Relaxed structures from a DFT study of an O vacancy near the interface of monoclinic HfO2(001) on amorphous SiO2

They can include metastable forms and reference structures, such as a clean host or a free molecule. Learned potentials proposed many of the starting structures, and made any amorphous part.

A reaction's end (HHf50O177Si39, charge +1), relaxed in r2SCAN:
267
Lattice="11.4649 0 0 0.1224 11.5557 0 0 0 26.6217" pbc="T T T"
O 10.469 1.799 0.116
O 0.462 4.063 0.07
O 2.861 8.627 0.088
O 7.898 8.795 0.081
O 3.423 11.313 0.083
O 1.145 6.718 0.194
O 6.167 4.155 0.311
O 2.759 2.293 0.505
O 9.572 5.319 0.461
O 0.568 9.296 0.513
O 7.437 0.22 0.631
O 5.431 6.998 0.745
Hf 5.659 11.387 0.693
Hf 3.524 6.768 0.952
Hf 9.969 9.001 0.961
Hf 0.76 2.221 1.228
Hf 7.766 4.471 1.263
Hf 9.104 0.764 1.41
Hf 4.728 3.185 1.391
Hf 2.392 10.087 1.546
Hf 0.104 5.576 1.575
Hf 6.802 7.966 1.671
O 1.177 0.302 1.773
O 8.301 2.663 1.823
O 3.605 4.886 1.751
O 5.841 9.709 1.887
O 10.601 7.337 1.987
O 5.464 1.435 2.368
O 10.118 10.671 2.396
O 0.899 3.764 2.548
O 7.729 6.152 2.472
O 3.277 8.341 2.566
O 10.804 1.734 2.749
O 8.593 8.658 2.715
O 6.282 4.003 2.835
O 1.657 6.261 2.808
O 3.851 10.958 2.77
O 3.534 2.843 3.23
O 10.291 5.096 3.207
O 8.131 0.542 3.295
O 1.239 9.727 3.272
O 5.87 7.566 3.494
Hf 7.137 2.28 3.697
Hf 2.61 4.609 3.692
Hf 9.477 6.962 3.707
Hf 4.829 9.34 3.747
Hf 0.328 11.547 3.655
Hf 3.966 1.044 4.028
Hf 1.764 7.922 4.125
Hf 8.659 10.286 4.098
Hf 10.852 3.344 4.155
Hf 6.307 5.678 4.176
O 1.931 0.776 4.413
O 8.849 3.029 4.512
O 4.311 5.38 4.48
O 6.646 10.018 4.462
O 11.216 7.55 4.556
O 5.858 1.303 5.043
O 10.542 10.542 5.047
O 1.305 3.628 5.105
O 8.214 5.921 5.12
O 3.641 8.239 5.16
O 11.146 1.463 5.344
O 6.596 3.772 5.396
O 2.054 6.074 5.412
O 8.942 8.38 5.374
O 4.366 10.718 5.35
O 3.592 2.042 5.91
O 1.359 8.969 5.918
O 8.277 11.291 5.933
O 10.495 4.385 5.957
O 5.951 6.589 6.058
Hf 1.59 1.733 6.287
Hf 8.477 4.051 6.348
Hf 10.848 8.618 6.338
Hf 6.276 10.959 6.298
Hf 3.922 6.354 6.375
Hf 9.902 0.409 6.709
Hf 5.314 2.741 6.721
Hf 3.105 9.649 6.741
Hf 0.772 5.059 6.784
Hf 7.697 7.342 6.789
O 8.972 2.232 7.135
O 4.366 4.529 7.145
O 6.718 9.123 7.111
O 2.145 11.446 7.053
O 11.315 6.853 7.232
O 10.883 10.274 7.648
O 6.214 1.046 7.667
O 1.659 3.351 7.724
O 8.578 5.652 7.774
O 4.005 7.956 7.772
O 4.782 10.522 7.943
O 0.104 1.289 7.958
O 7.02 3.626 8.003
O 2.446 5.921 8.041
O 9.352 8.191 8.041
O 8.825 0.078 8.528
O 2.005 9.299 8.508
O 4.284 2.429 8.562
O 11.158 4.706 8.627
O 6.667 7.033 8.69
Hf 7.918 1.872 8.905
Hf 5.672 8.81 8.945
Hf 1.098 11.116 8.882
Hf 3.33 4.212 8.973
Hf 10.24 6.514 9.067
Hf 4.712 0.595 9.299
Hf 0.175 2.893 9.374
Hf 7.115 5.206 9.427
Hf 2.499 7.559 9.447
Hf 9.382 9.832 9.356
O 2.717 0.244 9.701
O 7.399 9.521 9.751
O 9.649 2.441 9.87
O 5.106 4.901 9.864
O 0.533 7.114 9.921
O 11.262 10.127 10.208
O 6.6 0.841 10.265
O 2.044 3.172 10.328
O 8.972 5.385 10.406
O 4.433 7.737 10.399
O 7.344 3.296 10.545
O 5.146 10.234 10.527
O 0.475 0.998 10.556
O 2.836 5.608 10.633
O 9.691 7.917 10.75
O 4.332 1.612 11.112
O 2.116 8.864 11.105
O 8.973 10.956 11.148
O 11.27 3.88 11.26
O 6.73 6.138 11.537
Hf 2.325 1.22 11.553
Hf 9.232 3.634 11.583
Hf 4.727 5.947 11.609
Hf 7.071 10.454 11.617
Hf 0.125 8.268 11.705
Hf 6.149 2.204 11.798
Hf 10.76 11.539 11.824
Hf 3.847 9.491 11.906
Hf 1.578 4.595 12.018
Hf 8.435 7.038 12.38
O 7.549 8.766 12.426
O 3.031 11.163 12.403
O 5.038 3.876 12.487
O 1.478 6.896 12.564
O 11.025 9.849 12.722
O 9.655 1.665 12.783
O 7.218 0.676 12.893
O 2.566 2.911 12.903
O 4.011 7.759 13.032
O 7.622 3.083 13.069
O 9.381 4.944 13.088
O 5.466 10.533 13.101
O 0.69 0.67 13.162
O 10.507 7.087 13.188
O 3.316 5.422 13.274
Si 8.273 1.71 13.636
Si 4.033 3.155 13.557
Si 2.722 6.91 13.589
O 4.79 1.642 13.685
O 0.518 4.79 13.653
Si 10.626 5.588 13.919
Si 5.037 0.065 14.255
O 1.592 9.823 14.291
O 8.118 6.898 14.403
Si 0.817 11.288 14.467
O 4.042 3.689 15.073
O 2.293 7.403 15.083
O 10.774 11.025 15.065
O 3.936 11.051 15.107
O 8.253 1.657 15.267
O 6.151 0.24 15.414
O 10.456 5.37 15.521
Si 1.597 8.796 15.557
O 8.927 9.129 15.599
O 1.506 0.416 15.724
Si 8.316 7.627 15.803
O 11.512 8.646 15.993
Si 10.337 9.789 16.025
Si 6.968 1.342 16.233
Si 2.888 11.13 16.312
H 5.633 5.656 16.443
O 6.086 2.726 16.468
Si 4.688 3.503 16.507
O 6.841 7.634 16.518
O 2.442 9.604 16.706
O 4.985 5.156 16.984
O 9.223 6.949 17.005
Si 10.409 5.847 17.05
O 3.589 3.019 17.544
O 0.397 6.44 17.51
O 10.214 10.364 17.514
O 3.404 0.363 17.566
O 7.281 0.774 17.708
O 4.627 7.74 17.688
Si 6.181 8.309 17.823
O 6.494 9.872 17.808
O 10.112 4.685 18.18
Si 4.355 6.254 18.297
Si 3.095 1.715 18.399
O 2.814 5.883 18.434
O 1.529 1.804 18.725
Si 7.102 11.077 18.72
Si 1.29 6.333 18.848
Si 10.103 10.611 19.091
O 6.679 7.71 19.262
O 8.512 10.723 19.439
O 10.797 0.397 19.451
O 1.393 7.743 19.598
O 4.027 1.747 19.697
Si 10.705 4.397 19.689
O 0.638 5.22 19.812
O 5.928 11.334 19.797
Si 0.414 1.508 19.88
Si 6.003 6.39 19.947
O 10.794 9.389 19.902
O 11.026 2.862 20.041
O 7.162 5.302 20.198
O 1.851 10.151 20.443
Si 0.773 8.932 20.487
Si 4.855 0.754 20.67
O 9.664 4.901 20.814
O 1.231 1.029 21.214
O 5.207 6.676 21.33
Si 8.196 5.016 21.442
O 5.915 1.649 21.479
O 3.832 11.54 21.548
Si 2.222 11.247 21.597
O 5.136 4.088 21.965
O 0.597 8.473 22.031
O 7.697 3.615 22.128
Si 6.228 2.95 22.367
Si 4.924 5.603 22.521
O 8.141 6.275 22.482
O 1.726 10.608 23.02
O 3.455 5.737 23.106
Si 0.752 9.326 23.403
O 5.952 5.832 23.741
O 6.05 2.419 23.889
Si 7.336 6.633 23.871
O 10.767 9.797 23.911
O 7.021 8.175 24.204
O 10.099 0.67 24.323
O 11.139 2.974 24.432
O 1.712 4.526 24.417
O 8.261 10.367 24.477
O 3.519 1.423 24.59
Si 3.191 5.111 24.591
O 1.329 8.398 24.589
O 10.749 5.524 24.733
Si 9.787 10.728 24.785
Si 4.81 2.399 24.911
O 4.187 3.878 24.948
Si 0.292 4.324 25.077
O 8.171 6.03 25.113
Si 11.049 1.587 25.209
Si 7.231 9.393 25.277
O 1.101 1.069 25.65
O 3.412 6.196 25.705
Si 9.665 6.227 25.706
O 5.915 10.199 25.71
Si 2.732 1.086 25.974
O 10.119 7.733 25.969
Si 1.36 8.203 26.19
O 5.218 1.812 26.381
O 9.952 10.73 26.403

A reaction's end (HHf50O177Si39, charge +1), relaxed in r2SCAN:
267
Lattice="11.4649 0 0 0.1224 11.5557 0 0 0 26.6217" pbc="T T T"
O 10.474 1.823 0.11
O 0.49 4.077 0.058
O 2.867 8.64 0.087
O 7.911 8.823 0.094
O 3.433 11.323 0.083
O 1.155 6.726 0.193
O 6.157 4.168 0.304
O 2.761 2.303 0.503
O 9.598 5.312 0.493
O 0.573 9.306 0.513
O 7.437 0.24 0.626
O 5.443 7.014 0.739
Hf 5.66 11.402 0.704
Hf 3.536 6.782 0.952
Hf 9.979 9.013 0.973
Hf 0.764 2.23 1.227
Hf 7.758 4.481 1.258
Hf 9.107 0.777 1.408
Hf 4.726 3.196 1.394
Hf 2.397 10.097 1.549
Hf 0.117 5.583 1.582
O 3.607 4.899 1.746
Hf 6.811 7.978 1.677
O 1.183 0.312 1.772
O 8.301 2.675 1.817
O 5.85 9.721 1.888
O 10.613 7.347 1.99
O 5.466 1.443 2.363
O 10.123 10.682 2.397
O 0.905 3.771 2.544
O 7.736 6.16 2.469
O 3.284 8.349 2.562
O 10.806 1.742 2.745
O 8.603 8.665 2.717
O 6.285 4.012 2.829
O 1.666 6.27 2.811
O 3.858 10.966 2.766
O 3.539 2.853 3.229
O 10.307 5.107 3.217
O 8.133 0.551 3.29
O 1.245 9.735 3.271
O 5.875 7.573 3.493
Hf 0.209 0 3.657
Hf 7.141 2.288 3.696
Hf 2.613 4.618 3.696
Hf 9.485 6.968 3.71
Hf 4.833 9.348 3.748
Hf 3.969 1.052 4.03
Hf 1.769 7.93 4.127
Hf 8.664 10.294 4.1
Hf 10.856 3.351 4.157
Hf 6.313 5.684 4.179
O 1.935 0.783 4.409
O 8.853 3.034 4.509
O 4.316 5.386 4.477
O 6.651 10.024 4.459
O 11.223 7.556 4.556
O 5.862 1.31 5.038
O 10.547 10.547 5.046
O 1.31 3.634 5.103
O 8.22 5.926 5.12
O 3.647 8.245 5.158
O 11.15 1.467 5.341
O 4.37 10.724 5.346
O 6.6 3.777 5.392
O 2.06 6.078 5.412
O 8.947 8.385 5.372
O 3.595 2.044 5.908
O 1.363 8.972 5.918
O 8.28 11.295 5.931
O 10.498 4.384 5.96
O 5.956 6.59 6.057
Hf 1.593 1.735 6.288
Hf 10.852 8.619 6.34
Hf 6.279 10.96 6.298
Hf 8.48 4.053 6.35
Hf 3.926 6.355 6.377
Hf 9.907 0.413 6.711
Hf 5.319 2.744 6.721
Hf 3.109 9.651 6.742
Hf 0.776 5.06 6.786
Hf 7.702 7.344 6.79
O 2.147 11.447 7.048
O 8.975 2.234 7.133
O 4.367 4.529 7.141
O 6.719 9.122 7.104
O 11.319 6.854 7.231
O 10.886 10.274 7.647
O 6.216 1.046 7.663
O 1.66 3.35 7.72
O 8.582 5.65 7.776
O 4.009 7.955 7.77
O 4.785 10.52 7.937
O 0.106 1.288 7.956
O 7.021 3.625 8
O 2.448 5.919 8.039
O 9.356 8.192 8.034
O 8.831 0.08 8.525
O 2.008 9.297 8.506
O 4.285 2.428 8.556
O 11.162 4.706 8.628
O 6.671 7.032 8.688
Hf 7.919 1.872 8.905
Hf 5.674 8.807 8.943
Hf 1.099 11.113 8.882
Hf 3.328 4.208 8.974
Hf 10.242 6.514 9.067
Hf 4.713 0.593 9.295
Hf 0.174 2.891 9.376
Hf 7.113 5.205 9.433
Hf 2.502 7.556 9.449
Hf 9.388 9.831 9.354
O 2.718 0.24 9.693
O 7.402 9.528 9.735
O 9.649 2.439 9.872
O 5.104 4.894 9.859
O 0.536 7.111 9.918
O 11.267 10.124 10.208
O 6.603 0.837 10.258
O 2.042 3.167 10.321
O 8.974 5.388 10.414
O 4.436 7.73 10.399
O 7.345 3.293 10.541
O 5.148 10.229 10.52
O 0.475 0.992 10.555
O 2.834 5.601 10.632
O 9.695 7.921 10.734
O 4.334 1.602 11.102
O 2.12 8.858 11.104
O 8.978 10.953 11.143
O 11.269 3.87 11.265
Hf 2.328 1.209 11.548
O 6.727 6.122 11.523
Hf 9.231 3.626 11.59
Hf 4.724 5.929 11.614
Hf 7.073 10.451 11.608
Hf 0.127 8.266 11.702
Hf 6.149 2.195 11.796
Hf 10.762 11.537 11.829
Hf 3.856 9.478 11.904
Hf 1.577 4.584 12.026
Hf 8.436 7.026 12.356
O 7.546 8.753 12.391
O 3.041 11.152 12.397
O 5.028 3.853 12.482
O 1.475 6.896 12.566
O 11.023 9.844 12.723
O 9.657 1.655 12.795
O 7.221 0.667 12.889
O 2.562 2.894 12.886
O 4.013 7.746 13.03
O 7.624 3.073 13.061
O 9.38 4.931 13.096
O 5.474 10.51 13.092
O 0.707 0.663 13.156
O 10.505 7.076 13.169
O 3.308 5.41 13.26
Si 8.269 1.702 13.643
Si 4.028 3.121 13.555
Si 2.725 6.896 13.582
O 4.785 1.607 13.672
O 0.513 4.789 13.662
Si 10.619 5.588 13.924
Si 5.046 0.037 14.254
O 1.605 9.805 14.274
O 8.12 6.912 14.364
Si 0.845 11.281 14.461
O 4.001 3.649 15.054
O 2.296 7.374 15.085
O 3.964 10.991 15.116
O 10.803 11.036 15.066
O 8.235 1.661 15.272
O 6.166 0.213 15.403
O 10.446 5.399 15.533
Si 1.592 8.772 15.534
O 8.941 9.148 15.552
O 1.548 0.388 15.718
Si 8.283 7.663 15.752
O 11.504 8.633 15.954
Si 10.347 9.79 16.001
Si 6.938 1.346 16.231
Si 2.909 11.078 16.316
O 6.804 7.786 16.417
O 6.035 2.694 16.465
Si 4.65 3.52 16.503
O 2.438 9.553 16.695
O 4.901 5.074 16.983
O 9.126 6.957 16.987
Si 10.33 5.877 17.058
O 3.515 2.908 17.457
O 0.285 6.519 17.548
O 10.225 10.338 17.504
O 3.408 0.259 17.606
O 7.263 0.764 17.706
O 4.606 7.708 17.682
Si 6.137 8.332 17.746
O 6.362 9.9 17.846
Si 4.207 6.179 17.888
O 10.054 4.724 18.212
O 2.721 5.924 18.33
Si 3.07 1.651 18.366
O 1.5 1.703 18.701
Si 7.06 11.084 18.721
Si 1.227 6.369 18.839
Si 10.073 10.581 19.077
H 5.058 5.755 19.208
O 6.669 7.692 19.168
O 8.474 10.661 19.401
O 10.737 0.373 19.472
O 1.386 7.743 19.635
O 3.995 1.746 19.675
Si 10.708 4.39 19.684
O 0.645 5.207 19.787
O 5.934 11.364 19.843
Si 0.384 1.472 19.86
O 10.767 9.366 19.9
O 11.018 2.846 19.982
Si 6.185 6.479 20.067
O 7.301 5.38 20.268
Si 0.749 8.94 20.501
O 1.822 10.162 20.451
Si 4.824 0.783 20.67
O 9.744 4.875 20.894
O 1.189 1.032 21.216
O 5.276 6.756 21.352
O 5.868 1.703 21.478
Si 8.291 5.004 21.537
O 3.682 0.009 21.552
Si 2.196 11.262 21.601
O 5.191 4.166 21.935
O 0.57 8.487 22.045
O 7.722 3.607 22.154
Si 6.228 2.981 22.369
Si 4.956 5.653 22.537
O 8.212 6.257 22.578
O 1.712 10.62 23.028
O 3.479 5.79 23.089
Si 0.742 9.339 23.415
O 5.97 5.866 23.762
O 6.037 2.461 23.888
Si 7.362 6.644 23.939
O 10.758 9.807 23.93
O 7.058 8.192 24.224
O 10.106 0.689 24.325
O 11.184 2.979 24.42
O 1.694 4.617 24.379
O 8.259 10.403 24.488
O 3.513 1.437 24.586
Si 3.186 5.156 24.574
O 1.328 8.406 24.592
O 10.709 5.511 24.738
Si 9.788 10.753 24.797
Si 4.794 2.425 24.909
O 4.159 3.9 24.912
Si 0.298 4.344 25.07
Si 11.064 1.6 25.209
O 8.146 6.031 25.207
Si 7.242 9.422 25.295
O 1.106 1.065 25.656
O 3.429 6.226 25.694
Si 9.667 6.225 25.745
O 5.914 10.21 25.716
Si 2.737 1.093 25.976
O 10.119 7.733 25.982
Si 1.366 8.213 26.194
O 5.211 1.835 26.374
O 9.957 10.751 26.413

A reaction's end (HHf50O177Si39, charge +1), relaxed in r2SCAN:
267
Lattice="11.4649 0 0 0.1224 11.5557 0 0 0 26.6217" pbc="T T T"
O 10.468 1.814 0.115
O 0.47 4.076 0.064
O 2.858 8.636 0.091
O 7.894 8.802 0.079
O 3.426 11.327 0.079
O 1.142 6.727 0.188
O 6.163 4.173 0.303
O 2.755 2.311 0.496
O 9.579 5.322 0.471
O 0.565 9.309 0.514
O 7.429 0.232 0.628
Hf 5.651 11.398 0.715
O 5.412 7.012 0.758
Hf 3.506 6.78 0.986
Hf 9.971 9.012 0.973
Hf 0.758 2.228 1.231
Hf 7.762 4.476 1.264
Hf 9.1 0.771 1.411
Hf 4.735 3.194 1.402
Hf 0.109 5.583 1.583
Hf 2.395 10.099 1.55
O 3.607 4.887 1.747
Hf 6.8 7.967 1.675
O 1.183 0.314 1.771
O 8.3 2.668 1.817
O 5.851 9.716 1.887
O 10.606 7.344 1.985
O 5.467 1.438 2.361
O 10.121 10.678 2.394
O 0.903 3.772 2.545
O 7.732 6.157 2.469
O 3.284 8.351 2.566
O 10.805 1.74 2.746
O 8.596 8.662 2.711
O 6.284 4.005 2.83
O 1.679 6.273 2.791
O 3.864 10.966 2.759
O 3.542 2.849 3.231
O 10.301 5.104 3.209
O 8.133 0.547 3.292
O 1.246 9.736 3.27
O 5.878 7.573 3.497
Hf 0.209 0 3.661
Hf 7.144 2.285 3.703
Hf 2.613 4.613 3.698
Hf 9.481 6.969 3.711
Hf 4.836 9.347 3.751
Hf 3.97 1.048 4.034
Hf 1.769 7.93 4.131
Hf 8.664 10.29 4.103
Hf 10.857 3.349 4.161
Hf 6.313 5.681 4.183
O 1.937 0.779 4.408
O 8.854 3.032 4.508
O 4.316 5.385 4.473
O 11.223 7.554 4.549
O 6.652 10.024 4.458
O 5.864 1.308 5.038
O 10.549 10.546 5.045
O 1.312 3.631 5.101
O 8.222 5.925 5.118
O 3.649 8.244 5.158
O 11.153 1.466 5.34
O 4.371 10.723 5.344
O 6.603 3.775 5.392
O 2.059 6.076 5.401
O 8.948 8.384 5.368
O 3.598 2.041 5.909
O 1.364 8.97 5.916
O 8.283 11.292 5.931
O 10.5 4.384 5.956
O 5.957 6.586 6.057
Hf 1.595 1.733 6.293
Hf 10.852 8.618 6.341
Hf 6.281 10.958 6.302
Hf 8.483 4.051 6.354
Hf 3.926 6.354 6.377
Hf 9.909 0.411 6.715
Hf 5.322 2.742 6.725
Hf 3.111 9.65 6.746
Hf 0.779 5.059 6.788
Hf 7.705 7.342 6.793
O 2.15 11.445 7.047
O 8.979 2.233 7.132
O 4.371 4.528 7.137
O 6.722 9.12 7.102
O 11.319 6.851 7.224
O 10.89 10.271 7.645
O 6.221 1.044 7.661
O 1.665 3.348 7.718
O 8.586 5.648 7.772
O 4.013 7.953 7.768
O 4.788 10.518 7.936
O 0.11 1.285 7.956
O 7.027 3.623 8
O 2.451 5.918 8.03
O 9.359 8.191 8.03
O 8.835 0.079 8.524
O 2.013 9.297 8.503
O 4.293 2.428 8.557
O 11.168 4.705 8.624
O 6.679 7.032 8.687
Hf 7.925 1.871 8.91
Hf 5.68 8.807 8.947
Hf 1.106 11.113 8.886
Hf 3.336 4.209 8.973
Hf 10.246 6.514 9.067
Hf 4.718 0.591 9.299
Hf 0.179 2.889 9.38
Hf 7.122 5.204 9.437
Hf 2.51 7.555 9.45
Hf 9.393 9.829 9.358
O 2.723 0.242 9.692
O 7.406 9.529 9.735
O 9.654 2.437 9.871
O 5.115 4.894 9.857
O 0.542 7.114 9.906
O 11.274 10.126 10.206
O 6.609 0.838 10.258
O 2.051 3.166 10.318
O 8.985 5.383 10.407
O 4.446 7.731 10.396
O 7.352 3.293 10.543
O 5.153 10.23 10.518
O 0.482 0.993 10.557
O 2.846 5.601 10.617
O 9.7 7.923 10.729
O 4.341 1.597 11.104
O 2.13 8.861 11.096
O 8.985 10.955 11.142
O 11.276 3.867 11.259
O 6.74 6.124 11.529
Hf 2.335 1.211 11.556
Hf 9.238 3.627 11.594
Hf 4.735 5.928 11.615
Hf 7.078 10.457 11.611
Hf 0.137 8.266 11.695
Hf 6.154 2.196 11.802
Hf 10.768 11.539 11.835
Hf 3.865 9.477 11.906
Hf 1.592 4.583 12.018
Hf 8.446 7.036 12.374
O 7.55 8.759 12.394
O 3.042 11.148 12.394
O 5.038 3.855 12.478
O 1.489 6.884 12.537
O 11.026 9.841 12.718
O 9.664 1.656 12.799
O 7.229 0.67 12.886
O 2.577 2.896 12.888
O 4.017 7.74 13.024
O 7.634 3.076 13.061
O 9.389 4.939 13.095
O 5.474 10.516 13.089
O 0.717 0.663 13.16
O 3.315 5.406 13.246
O 10.526 7.077 13.151
Si 8.275 1.704 13.648
Si 4.041 3.133 13.568
O 0.524 4.782 13.644
Si 2.725 6.89 13.573
O 4.794 1.612 13.678
Si 10.639 5.593 13.911
Si 5.05 0.039 14.258
O 1.605 9.803 14.276
O 8.172 6.94 14.383
Si 0.855 11.282 14.467
O 4.033 3.679 15.056
O 2.268 7.364 15.06
O 3.967 11 15.122
O 10.808 11.045 15.06
O 8.234 1.662 15.276
O 6.182 0.195 15.394
O 10.491 5.417 15.518
Si 1.589 8.762 15.533
O 8.942 9.181 15.588
O 1.554 0.379 15.73
Si 8.327 7.676 15.784
O 11.501 8.642 15.966
Si 10.357 9.813 16.018
Si 6.934 1.335 16.232
Si 2.912 11.057 16.324
O 6.015 2.661 16.474
Si 4.64 3.515 16.526
O 6.859 7.749 16.46
O 2.443 9.534 16.689
Si 10.414 5.895 17.045
O 9.223 6.99 16.995
O 4.901 5.014 17.084
O 3.472 2.847 17.409
O 0.396 6.483 17.536
O 10.266 10.385 17.515
O 3.389 0.213 17.638
O 4.604 7.676 17.636
O 7.264 0.745 17.704
Si 6.119 8.308 17.749
O 6.345 9.886 17.824
Si 4.354 6.126 18.115
O 10.106 4.723 18.168
Si 3.048 1.624 18.359
O 2.814 5.892 18.502
O 1.479 1.678 18.713
Si 7.049 11.056 18.702
Si 1.299 6.351 18.866
Si 10.066 10.593 19.087
O 6.653 7.704 19.207
O 8.463 10.639 19.39
O 10.701 0.391 19.529
O 1.403 7.753 19.642
O 3.984 1.741 19.665
Si 10.7 4.411 19.665
O 0.617 5.247 19.829
Si 5.998 6.331 19.754
O 5.921 11.337 19.831
Si 0.365 1.486 19.879
O 10.765 9.373 19.903
O 11.022 2.874 20.002
O 7.107 5.324 20.29
Si 0.744 8.943 20.495
O 1.818 10.169 20.459
Si 4.817 0.769 20.645
O 9.642 4.897 20.795
O 1.181 1.046 21.235
O 5.165 6.704 21.315
H 4.63 7.511 21.37
O 3.679 0.003 21.546
O 5.874 1.679 21.455
Si 8.208 5.025 21.471
Si 2.186 11.275 21.604
O 5.148 4.113 21.944
O 0.579 8.49 22.045
O 7.694 3.625 22.149
Si 6.233 2.942 22.358
O 8.176 6.287 22.51
Si 4.919 5.549 22.598
O 1.714 10.625 23.033
O 3.454 5.801 23.116
Si 0.738 9.344 23.414
O 5.979 5.872 23.73
O 6.038 2.428 23.877
Si 7.374 6.667 23.89
O 10.752 9.807 23.926
O 7.021 8.201 24.197
O 10.093 0.684 24.326
O 11.148 2.979 24.427
O 1.691 4.569 24.393
O 8.251 10.391 24.482
O 3.506 1.444 24.585
Si 3.163 5.139 24.609
O 1.328 8.412 24.592
O 10.727 5.526 24.731
Si 9.777 10.746 24.795
Si 4.797 2.415 24.904
O 4.188 3.907 24.865
Si 0.28 4.335 25.076
O 8.165 6.052 25.145
Si 11.05 1.595 25.212
Si 7.225 9.419 25.29
O 1.099 1.07 25.648
O 3.415 6.208 25.719
Si 9.67 6.238 25.726
O 5.902 10.212 25.713
Si 2.729 1.097 25.975
O 10.122 7.745 25.972
Si 1.356 8.216 26.195
O 5.21 1.84 26.372
O 9.944 10.744 26.41
